Relaxed surfaces of Bi4Si3O12 (I-43d)

Miller indices refer to the conventional cell with roughly a = 10.3 Å. A slab's termination, or an adsorbate's site, needn't be the most stable one. Unless it was free, the lattice is the bulk crystal's, which may come from another functional.

A (110) slab (16 Bi, 48 O and 12 Si atoms), relaxed in r2SCAN+rVV10:
76
Lattice="8.8713 0 0 -2.9571 8.3639 0 0 0 30.1229" pbc="T T F"
O 4.089 5.976 7.545
Bi 3.218 7.981 8.269
O 7.35 1.332 8.451
O 6.665 5.804 8.632
Si 5.061 5.757 8.812
Bi 2.489 3.321 9.123
O 0.828 2.085 9.537
O -0.059 7.749 9.47
O 4.641 7.139 9.643
Si 8.096 2.007 9.726
O 4.602 4.436 9.684
O 7.464 3.487 10.033
Bi -0.804 5.692 10.145
O 3.649 1.943 10.211
O 2.368 8.319 10.35
Si 3.714 0.304 10.493
O 1.812 4.492 10.739
O 7.829 1.202 11.144
Bi 5.472 3.386 11.388
O 6.479 5.405 11.829
Bi 4.039 7.647 11.771
O 3.181 0.125 12.02
Si 2.234 4.755 12.306
Bi 1.008 1.511 12.542
O 3.785 4.304 12.548
O 2.07 6.333 12.639
O -2.623 7.808 12.806
O 5.985 0.614 13.248
Si -2.186 6.301 13.217
O 1.271 3.874 13.287
O -0.642 6.214 13.689
Bi 0.962 7.749 13.9
O -0.568 1.891 13.999
O 5.998 3.128 13.997
Si 6.704 1.682 14.245
O 2.156 1.107 14.361
O 5.702 5.854 14.424
Bi -0.001 4.209 15.068
Bi 4.435 4.209 15.055
O 1.266 5.854 15.699
O 6.592 1.107 15.762
Si 2.268 1.682 15.877
O 3.868 1.891 16.124
O 1.562 3.128 16.126
Bi 5.398 7.749 16.223
O 3.793 6.214 16.434
O 5.707 3.874 16.836
O 1.549 0.614 16.875
Si 2.25 6.301 16.906
O 1.812 7.808 17.317
O 6.506 6.333 17.484
Bi 5.443 1.511 17.58
O -0.65 4.304 17.575
Si 6.67 4.755 17.817
O 7.617 0.125 18.103
O 2.044 5.405 18.294
Bi -0.396 7.647 18.352
Bi 1.036 3.386 18.735
O 3.393 1.202 18.979
O 6.247 4.492 19.384
Si 8.149 0.304 19.63
O -2.067 8.319 19.773
O 8.085 1.943 19.912
Bi 3.632 5.692 19.978
O 3.028 3.487 20.09
Si 3.66 2.007 20.397
O 0.166 4.436 20.439
O 0.205 7.139 20.48
O 5.264 2.085 20.586
O 4.377 7.749 20.653
Bi 6.924 3.321 21
Si 0.625 5.757 21.311
O 2.229 5.804 21.491
O 2.914 1.332 21.672
Bi -1.218 7.981 21.854
O -0.346 5.976 22.577

A (211) slab (24 Bi, 72 O and 18 Si atoms), relaxed in r2SCAN+rVV10 with the first 44 atoms held:
114
Lattice="8.8713 0 0 0 14.4867 0 0 0 27.1177" pbc="T T F"
Bi 3.953 0 11.412
Bi 8.388 7.243 11.412
O 1.68 8.627 11.524
Bi 5.431 9.682 11.454
Bi 0.996 12.048 11.454
O 6.116 13.103 11.524
O 8.744 1.972 11.783
O 4.309 5.271 11.783
Bi 2.928 3.622 12.137
Bi 7.363 3.622 12.137
O 2.312 1.131 12.297
O 6.747 6.112 12.297
O 4.638 7.831 12.29
O 0.202 13.899 12.29
O 7.595 8.893 12.596
O 3.159 12.837 12.596
Si 0.739 0.905 12.659
Si 5.175 6.338 12.659
O 3.527 10.277 13.075
O 7.963 11.453 13.075
O 5.006 0.519 13.249
O 0.57 6.725 13.249
Bi 2.474 8.427 13.545
Bi 6.91 13.304 13.545
O 4.309 3.103 13.742
O 8.744 4.14 13.742
Si 8.132 9.96 13.705
Si 3.696 11.77 13.705
O 0.833 9.758 14.082
O 5.269 11.972 14.082
Si 5.175 1.811 14.228
O 6.747 2.238 14.214
O 2.312 5.005 14.214
Si 0.739 5.433 14.228
O 0.57 1.107 14.268
O 5.006 6.137 14.268
O 7.266 9.734 15.067
O 2.83 11.996 15.067
Bi 2.474 0 15.594
Bi 8.388 2.439 15.636
Bi 3.953 4.805 15.636
Bi 6.91 7.243 15.594
O 4.638 1.384 15.706
O 0.202 5.86 15.706
Bi 5.8 0.425 7.368
O 7.553 1.6 7.492
O 5.448 9.146 7.709
Bi 7.007 4.692 7.772
O 1.727 11.898 7.782
O 1.477 0.128 7.86
O 6.258 6.647 8.142
Bi 4.192 10.838 8.148
O 3.897 13.263 8.149
O 8.057 8.756 8.159
Bi 8.668 10.853 8.154
Si 2.282 13.324 8.403
O 4.729 1.77 8.451
O 8.841 5.347 8.475
Si 6.559 8.235 8.457
O 4.413 4.39 8.573
O 2.378 7.841 9.022
Bi 0.01 1.125 9.077
O 6.593 13.96 9.062
O 0.984 2.988 9.161
Si 4.966 3.076 9.374
O 5.794 11.394 9.486
O 6.565 3.514 9.565
Si 0.759 4.511 9.627
Bi 3.894 6.253 9.582
O 1.017 10.151 9.667
Si 2.16 9.05 10.03
O 8.174 12.123 10.013
Si 6.625 12.687 10.038
O 2.193 5.142 10.078
O 6.316 8.301 10.106
O 3.582 9.941 10.102
O 2.075 13.3 10.068
O 4.352 2.656 10.826
O 8.788 4.767 11.016
O 2.738 9.259 15.959
Bi 1.3 10.969 16.103
O 7.227 12.518 16.173
O 0.764 13.267 16.226
O 5.217 8.466 16.25
O 7.556 0.604 16.38
Bi 5.893 10.874 16.371
O 3.133 6.697 16.519
O 6.446 3.333 16.575
O 1.531 1.451 16.778
Si 3.686 8.209 16.789
O 5.958 5.836 16.933
Si 8.166 13.68 16.852
O 3.593 13.639 17.29
O 1.895 3.959 17.403
O 8.091 7.798 17.403
Si 6.544 4.521 17.739
Bi 0.913 5.822 17.738
Bi 5.417 1.785 17.826
Si 1.989 2.426 18
O 7.244 10.296 18.007
O 2.078 11.483 18.101
O 8.06 4.779 18.232
Si 8.278 9.142 18.212
O 3.645 8.641 18.366
O 3.467 2.087 18.47
Si 3.117 12.772 18.542
O 8.267 13.669 18.478
O 5.597 3.812 18.825
O 0.677 9.239 19.106
O 0.911 2.076 19.186
O 4.214 11.781 19.238
Bi 2.824 10.078 19.58
O 2.288 13.641 19.645
Bi 0.509 0.169 19.932

A (100) slab (16 Bi, 48 O and 12 Si atoms), relaxed in r2SCAN+rVV10 with the first 40 atoms held:
76
Lattice="10.2437 0 0 0 10.2437 0 0 0 28.1522" pbc="T T F"
Si 2.561 6.402 11.515
Si 7.683 8.963 11.515
O 6.337 1.949 11.899
O 3.906 3.173 11.899
O 3.777 7.299 12.127
O 6.467 8.067 12.127
Bi 5.958 5.958 12.352
Bi 4.285 9.407 12.352
O 1.949 5.506 12.731
O 8.294 9.86 12.731
Si 5.122 2.561 12.796
O 8.067 5.734 12.861
O 2.177 9.632 12.861
Bi 8.519 1.724 13.239
Bi 1.724 3.398 13.239
O 0.384 1.216 13.464
O 9.86 3.906 13.464
O 4.51 1.345 13.692
O 5.734 3.777 13.692
Si 1.28 0 14.076
Si 8.963 5.122 14.076
O 5.734 6.467 14.46
O 4.51 8.898 14.46
O 9.86 6.337 14.688
O 0.384 9.028 14.688
Bi 1.724 6.846 14.913
Bi 8.519 8.519 14.913
O 2.177 0.612 15.292
O 8.067 4.51 15.292
O 8.294 0.384 15.421
O 1.949 4.738 15.421
Si 5.122 7.683 15.357
Bi 4.285 0.837 15.8
Bi 5.958 4.285 15.8
O 6.467 2.177 16.025
O 3.777 2.945 16.025
O 3.906 7.071 16.253
O 6.337 8.294 16.253
Si 7.683 1.28 16.637
Si 2.561 3.841 16.637
O 3.129 1.017 7.51
O 5.794 0.349 8.155
Bi 1.644 10.057 8.482
Si 4.321 0.755 8.592
O 0.633 1.658 8.958
O 4.718 2.147 9.459
Bi 6.901 1.537 9.687
O 3.444 10.041 9.66
Bi 3 3.429 9.902
O 3.321 5.421 10.455
O 6.888 9.913 10.485
Si 0.303 1.514 10.552
O 1.516 7.276 10.643
O 8.787 8.097 10.737
O 0.66 10.149 10.674
O 9.073 1.846 11.112
O 1.343 2.624 11.215
Bi 0.279 8.392 11.852
Bi 9.965 3.27 16.301
O 8.901 7.746 16.937
O 1.17 6.968 17.04
O 1.457 2.975 17.416
O 8.728 2.154 17.509
O 9.584 5.027 17.478
Si 9.941 6.635 17.6
O 6.922 0.299 17.697
O 3.356 4.792 17.667
Bi 7.244 8.55 18.25
O 6.8 4.919 18.492
Bi 3.343 6.659 18.465
O 5.526 7.269 18.693
O 9.611 6.78 19.194
Si 5.923 5.876 19.561
Bi 8.6 4.935 19.67
O 4.449 5.471 19.997
O 7.115 6.139 20.642

A (100) slab (24 Bi, 72 O and 18 Si atoms), relaxed in r2SCAN+rVV10 with the first 40 atoms held:
114
Lattice="10.2437 0 0 0 10.2437 0 0 0 33.2741" pbc="T T F"
Si 1.28 0 14.076
Si 8.963 5.122 14.076
O 5.734 6.467 14.46
O 4.51 8.898 14.46
O 9.86 6.337 14.688
O 0.384 9.028 14.688
Bi 1.724 6.846 14.913
Bi 8.519 8.519 14.913
O 2.177 0.612 15.292
O 8.067 4.51 15.292
O 8.294 0.384 15.421
O 1.949 4.738 15.421
Si 5.122 7.683 15.357
Bi 4.285 0.837 15.8
Bi 5.958 4.285 15.8
O 6.467 2.177 16.025
O 3.777 2.945 16.025
O 3.906 7.071 16.253
O 6.337 8.294 16.253
Si 7.683 1.28 16.637
Si 2.561 3.841 16.637
O 1.216 7.071 17.021
O 9.028 8.294 17.021
O 8.898 2.177 17.249
O 1.345 2.945 17.249
Bi 0.837 0.837 17.474
Bi 9.407 4.285 17.474
O 7.071 0.384 17.853
O 3.173 4.738 17.853
Si 0 7.683 17.917
O 2.945 0.612 17.982
O 7.299 4.51 17.982
Bi 3.398 6.846 18.361
Bi 6.846 8.519 18.361
O 5.506 6.337 18.586
O 4.738 9.028 18.586
O 9.632 6.467 18.814
O 0.612 8.898 18.814
Si 3.841 0 19.198
Si 6.402 5.122 19.198
O 3.161 0.836 7.469
O 5.831 0.261 8.187
Bi 1.678 9.92 8.508
Si 4.339 0.657 8.575
O 0.702 1.542 8.963
O 4.694 2.105 9.382
Bi 6.869 1.582 9.659
O 3.474 9.978 9.681
Bi 2.968 3.348 9.914
O 3.484 5.364 10.323
O 1.641 7.283 10.543
Si 0.324 1.418 10.551
O 8.625 8.231 10.638
O 0.696 10.056 10.705
O 6.603 10.084 10.743
O 9.055 1.713 11.037
O 1.297 2.546 11.253
Si 2.677 6.305 11.36
Si 7.522 9.021 11.517
Bi 0.217 8.259 11.75
O 6.39 2.341 11.761
O 3.795 3.09 11.892
O 3.774 7.189 12.202
O 6.41 8.078 12.253
Bi 4.258 9.326 12.313
Bi 6.02 5.945 12.41
O 1.838 5.439 12.495
Si 5.115 2.61 12.733
O 8.36 9.77 12.744
O 8.074 5.772 12.897
O 2.164 9.523 12.933
Bi 8.486 1.698 13.157
Bi 1.691 3.388 13.298
O 0.36 1.207 13.501
O 9.834 3.858 13.501
O 4.691 1.314 13.642
O 5.564 3.869 13.694
O 0.431 1.314 19.632
O 9.801 3.869 19.58
O 4.762 1.207 19.773
O 5.531 3.858 19.773
Bi 3.431 3.388 19.976
Bi 6.879 1.698 20.117
O 2.958 9.523 20.341
O 7.291 5.772 20.377
Si 0.006 2.61 20.541
O 7.005 9.77 20.53
O 3.283 5.439 20.779
Bi 9.346 5.945 20.864
O 8.956 8.078 21.022
Bi 0.864 9.326 20.961
O 1.348 7.189 21.072
O 1.327 3.09 21.382
O 8.975 2.341 21.513
Bi 4.905 8.259 21.524
Si 7.844 9.021 21.757
Si 2.445 6.305 21.914
O 3.825 2.546 22.022
O 6.31 1.713 22.237
O 8.762 10.084 22.531
O 6.741 8.231 22.636
O 4.425 10.056 22.569
Si 4.798 1.418 22.723
O 3.481 7.283 22.731
O 1.638 5.364 22.951
Bi 2.154 3.348 23.36
Bi 8.497 1.582 23.615
O 1.648 9.978 23.593
O 0.428 2.105 23.892
O 4.42 1.542 24.311
Si 0.782 0.657 24.699
Bi 3.444 9.92 24.766
O 9.535 0.261 25.087
O 1.961 0.836 25.805

A (210) slab (40 Bi, 120 O and 30 Si atoms), relaxed in r2SCAN+rVV10 with the first 84 atoms held:
190
Lattice="10.2437 0 0 0 22.9055 0 0 0 27.455" pbc="T T F"
Si 2.561 0.573 11.437
Si 3.841 9.162 11.437
Si 2.561 17.752 11.437
Bi 9.407 18.699 11.414
O 7.299 19.254 11.44
Si 6.402 20.615 11.437
O 7.299 21.976 11.433
Bi 9.407 22.531 11.46
O 3.173 21.99 11.695
Bi 8.519 13.766 11.811
O 6.337 5.657 11.863
Si 5.122 4.581 12.01
O 3.777 16.804 11.965
Bi 5.958 1.122 12.208
O 9.028 6.343 12.207
O 4.738 8.071 12.251
O 7.071 10.194 12.382
O 0.384 13.74 12.367
O 4.51 14.002 12.353
O 0.612 8.217 12.469
O 2.945 9.976 12.528
O 1.345 17.898 12.512
O 8.067 1.477 12.637
Bi 1.724 3.81 12.559
Bi 6.846 7.643 12.605
O 5.734 3.236 12.696
O 6.467 16.46 12.652
O 1.949 1.259 12.782
O 9.632 20.357 12.812
O 5.506 20.618 12.798
O 9.86 3.381 12.914
O 3.906 5.109 12.958
Bi 0.837 10.33 12.956
Si 0 6.872 13.155
O 8.898 17.555 13.199
O 1.216 5.796 13.301
Bi 3.398 20.592 13.353
O 8.294 12.368 13.469
Si 8.963 2.291 13.728
Si 7.683 10.88 13.728
Bi 4.285 11.827 13.705
O 2.177 12.382 13.731
Si 1.28 13.743 13.728
O 2.177 15.104 13.724
Si 7.683 16.607 13.728
Bi 4.285 15.66 13.75
O 8.294 15.118 13.986
Bi 3.398 6.894 14.102
O 1.216 21.69 14.154
O 8.898 9.932 14.256
Si 0 20.615 14.3
O 9.86 1.2 14.541
Bi 0.837 17.156 14.499
O 3.906 22.377 14.497
O 9.632 7.13 14.643
O 1.949 3.322 14.673
O 5.506 6.868 14.657
O 5.734 1.345 14.759
O 8.067 3.104 14.818
O 6.467 11.026 14.803
Bi 6.846 19.844 14.85
Bi 1.724 0.771 14.896
O 1.345 9.589 14.943
O 2.945 17.511 14.927
O 0.612 19.269 14.987
O 4.51 13.485 15.102
O 0.384 13.747 15.088
O 7.071 17.293 15.073
Bi 5.958 3.459 15.247
O 4.738 19.415 15.204
O 9.028 21.143 15.248
Si 5.122 0 15.445
O 3.777 10.683 15.49
Bi 8.519 13.72 15.644
O 6.337 21.83 15.592
O 3.173 5.497 15.76
Si 2.561 4.008 16.018
Bi 9.407 4.955 15.995
O 7.299 5.511 16.022
Si 6.402 6.872 16.018
O 7.299 8.232 16.015
Bi 9.407 8.788 16.041
Si 2.561 9.735 16.018
Si 3.841 18.324 16.018
Bi 8.545 4.766 7.566
O 6.601 1.76 7.78
O 0.329 4.682 7.771
O 0.51 22.028 7.825
O 9.818 19.383 7.86
Bi 1.199 17.9 8.059
O 8.383 8.159 8.172
O 9.699 10.886 8.223
O 5.946 6.933 8.334
O 10.005 16.492 8.257
Bi 0.428 1.081 8.474
Bi 0.098 8.91 8.491
O 7.439 15.785 8.724
Si 0.176 20.646 8.658
O 8.503 3.208 8.929
O 2.452 5.753 8.862
Si 7.519 1.86 9.05
O 2.144 3.09 8.982
Si 1.383 4.553 9.038
Si 7.321 7.338 9.083
O 1.59 19.938 9.126
Bi 4.388 2.631 9.167
O 8.172 5.873 9.328
Si 8.942 15.814 9.28
O 8.759 0.812 9.503
Bi 4.158 6.672 9.753
Si 10.025 11.335 9.782
O 9.634 14.423 9.787
Bi 3.483 20.832 9.785
O 1.128 12.173 9.929
O 1.936 17.282 10.004
O 9.582 21.045 9.99
O 3.573 13.084 10.105
O 5.245 15.099 10.071
O 5.529 20.648 10.081
O 1.375 0.448 10.303
O 6.478 2.06 10.314
O 2.977 8.319 10.314
Bi 6.73 10.77 10.314
O 0.048 9.79 10.374
Bi 1.687 14.092 10.368
Bi 6.333 16.819 10.353
O 4.489 4.236 10.536
O 0.517 4.591 10.455
O 7.061 8.05 10.498
O 4.76 10.208 10.662
O 8.818 11.901 10.687
O 8.643 16.679 10.681
O 3.805 1.432 10.831
Si 4.884 13.723 10.796
O 6.205 12.734 10.864
Bi 8.636 4.576 11.157
O 3.216 19.313 11.246
O 3.216 8.173 16.209
Bi 8.636 0.006 16.298
O 3.805 3.149 16.624
O 6.205 14.753 16.591
Si 4.884 13.763 16.659
O 8.643 10.808 16.774
O 8.818 15.585 16.768
O 4.76 17.278 16.793
O 4.489 0.346 16.919
O 7.061 19.437 16.957
O 0.517 22.896 17
O 6.478 2.521 17.141
Bi 6.333 10.668 17.102
Bi 1.687 13.394 17.087
Bi 6.73 16.717 17.141
O 0.048 17.696 17.081
O 2.977 19.168 17.141
O 1.375 4.133 17.152
O 3.573 14.402 17.35
O 5.529 6.838 17.374
O 5.245 12.388 17.384
O 9.582 6.442 17.465
O 1.936 10.204 17.451
O 1.128 15.314 17.526
Bi 3.483 6.654 17.67
O 9.634 13.064 17.668
Si 10.025 16.152 17.673
Bi 4.158 20.815 17.702
O 8.759 3.769 17.952
O 8.172 21.614 18.127
Si 8.942 11.673 18.175
Bi 4.388 1.95 18.288
O 1.59 7.548 18.329
Si 1.383 0.028 18.417
Si 7.519 2.721 18.405
Si 7.321 20.148 18.372
O 8.503 1.373 18.526
O 2.144 1.491 18.473
O 2.452 21.734 18.593
O 7.439 11.702 18.731
Si 0.176 6.841 18.797
Bi 0.428 3.5 18.981
Bi 0.098 18.577 18.964
O 5.946 20.554 19.121
O 10.005 10.994 19.198
O 9.699 16.6 19.232
O 8.383 19.327 19.283
Bi 1.199 9.587 19.396
O 0.51 5.458 19.63
O 9.818 8.104 19.595
O 6.601 2.821 19.675
O 0.329 22.805 19.684
Bi 8.545 22.721 19.889

A (411) slab (40 Bi, 120 O and 30 Si atoms), relaxed in r2SCAN+rVV10 with the first 79 atoms held:
190
Lattice="14.4867 0 0 -7.2434 15.3655 0 0 0 28.1178" pbc="T T F"
O 6.655 5.538 11.465
Bi 7.243 1.69 11.64
O -4.14 10.518 11.565
O 4.21 6.82 11.918
O 8.374 3.51 12.045
Si 8.149 5.122 11.966
Bi 2.439 0.279 12.083
O 12.515 1.449 12.095
Bi 10.865 2.874 12.059
Bi 6.06 7.962 12.083
O 4.728 9.687 12.153
Si 9.054 9.817 12.268
O -1.107 9.99 12.261
O -1.384 15.004 12.337
O 4.753 12.301 12.437
O -0.519 5.445 12.488
O 5.594 2.776 12.564
Si 2.716 6.829 12.57
O 0.588 1.27 12.672
O 9.481 8.3 12.683
O 11.384 6.25 12.772
Bi 7.243 12.788 12.848
O 3.034 2.552 13.125
Si 13.581 0.854 13.174
Bi 1.183 3.693 13.29
Bi -2.439 11.376 13.29
O 1.972 12.546 13.302
Bi 3.622 13.971 13.266
O 6.112 14.607 13.252
O 2.515 5.418 13.361
Si -1.811 5.549 13.475
O 8.35 5.722 13.468
O 8.627 10.736 13.544
O 2.491 8.033 13.644
O 7.762 1.177 13.695
Si 4.527 2.561 13.777
O -5.594 13.874 13.771
O 12.249 4.032 13.89
O -0.588 12.368 13.879
O 10.346 1.982 13.98
Bi 0 8.519 14.055
O -3.034 13.649 14.332
Si 0.905 11.951 14.381
Bi 9.682 7.108 14.497
O 5.271 8.278 14.509
Bi 3.622 9.703 14.473
O 1.131 10.339 14.46
Bi -1.183 14.791 14.497
O 4.728 1.15 14.568
Si 9.054 1.28 14.683
O 13.38 1.454 14.675
O -1.384 6.468 14.751
O 4.753 3.765 14.852
O 6.725 12.274 14.902
O -1.65 9.605 14.978
Si -4.527 13.658 14.984
O 7.831 8.099 15.087
O 2.238 15.129 15.097
O 4.14 13.079 15.187
Bi 7.243 4.251 15.262
O -4.21 9.381 15.54
Si 6.338 7.683 15.588
Bi 12.048 2.84 15.705
O 1.972 4.01 15.716
Bi 3.622 5.435 15.681
O 6.112 6.071 15.667
Bi 8.427 10.523 15.705
O -4.728 12.248 15.775
Si 5.433 12.378 15.89
O 1.107 12.551 15.882
O 8.627 2.2 15.959
O 0.519 8.006 16.109
O -4.753 14.862 16.059
O 8.893 5.337 16.186
Si -2.716 9.39 16.192
O -0.588 3.831 16.294
O 5.005 10.861 16.304
O 3.103 8.811 16.394
Bi 7.243 15.348 16.469
O 5.281 3.62 7.328
O 4.736 7.277 7.477
Bi 3.879 5.183 7.572
O 6.237 1.276 8.009
O 10.855 4.736 8.086
Bi 0.066 14.905 8.102
Si 6.282 2.894 8.384
O 7.806 3.439 8.35
O 7.329 7.072 8.391
Bi 3.155 0.732 8.531
O 1.375 2.126 8.478
Bi 8.775 5.302 8.476
O -5.161 14.327 8.459
O -0.919 4.32 8.629
Si 5.766 7.151 8.727
O 8.965 0.334 8.925
O 6.689 14.39 9.024
Si 12.018 4.196 9.052
O 2.854 4.262 9.321
O 5.131 5.68 9.266
Bi 7.051 10.339 9.309
Si -6.376 13.806 9.439
O 8.275 12.15 9.492
O 11.687 2.724 9.676
Si 1.868 3.024 9.739
O -1.966 10.248 9.702
O 4.218 15.234 9.73
Bi 13.177 0.983 9.82
O 5.75 2.96 9.919
O 5.59 8.314 9.886
Bi -3.517 11.631 9.887
O -0.572 14.081 9.95
Bi 2.436 8.68 10.059
O 5.445 11.301 10.097
Si 9.938 0.003 10.198
O -3.087 14.91 10.21
Bi -0.181 5.626 10.304
O 0.568 9.691 10.26
O 2.801 1.815 10.442
O -2.43 5.28 10.372
O -1.365 7.842 10.717
Si -0.987 9.42 10.726
O 9.171 5.632 10.76
O 0.876 3.643 10.886
Bi 10.983 7.089 10.924
O 2.918 11.054 10.854
O 2.285 13.917 10.859
O -6.051 14.32 10.973
Si -1.847 14.252 10.982
Bi 4.768 4.474 11.095
O 7.828 9.712 11.171
O 9.68 1.125 11.34
O 1.709 7.078 11.294
Bi 1.182 12.205 11.25
O -2.33 12.689 11.341
Si 4.492 11.104 11.389
Bi 3.633 1.236 16.766
O 1.176 1.824 16.783
Si 0.898 3.414 16.835
O -2.563 7.899 16.803
O -1.868 15.203 16.812
O 11.392 5.162 16.902
Bi -1.284 6.31 16.931
O 6.297 8.163 17.144
O 5.961 13.31 17.11
Si 1.774 8.23 17.155
Bi 2.467 14.149 17.153
O 12.832 1.179 17.275
O 6.605 3.776 17.342
O -2.467 10.525 17.3
O 3.925 4.355 17.488
Si 9.868 5.252 17.508
O 10.264 1.04 17.579
O 2.325 6.697 17.583
Bi 0.116 11.24 17.657
O 0.557 15.024 17.736
O 8.991 10.266 17.998
O -1.131 12.918 17.982
Si -0.99 14.518 18.044
Bi 8.488 2.121 18.127
O 9.538 3.906 18.316
O 1.206 4.09 18.282
O 9.465 6.604 18.324
O 1.271 9.169 18.319
Bi 4.654 9.863 18.29
Si 5.307 3.847 18.355
O 4.002 11.987 18.356
O -4.709 13.141 18.413
Si 11.701 0.983 18.471
O 3.029 0.438 18.609
O -6.705 14.865 18.575
Bi 7.382 6.89 18.686
O 4.902 2.349 18.802
O 4.328 14.767 18.827
O 6.49 10.854 18.957
O 1.506 12.227 18.996
Bi 2.734 5.282 19.093
Bi -3.907 11.366 19.058
Si -5.206 14.51 19.098
Si 7.946 10.184 19.315
Bi 5.6 13.185 19.384
O 5.243 5.005 19.465
O -1.486 15.027 19.507
O 11.737 2.052 19.611
O 7.642 8.626 19.717
Si 2.947 11.816 19.687
O 3.224 10.272 20.048
Bi 4.21 0.717 20.363
O 8.83 10.999 20.374
O -4.705 14.646 20.642
O 3.675 12.84 20.688
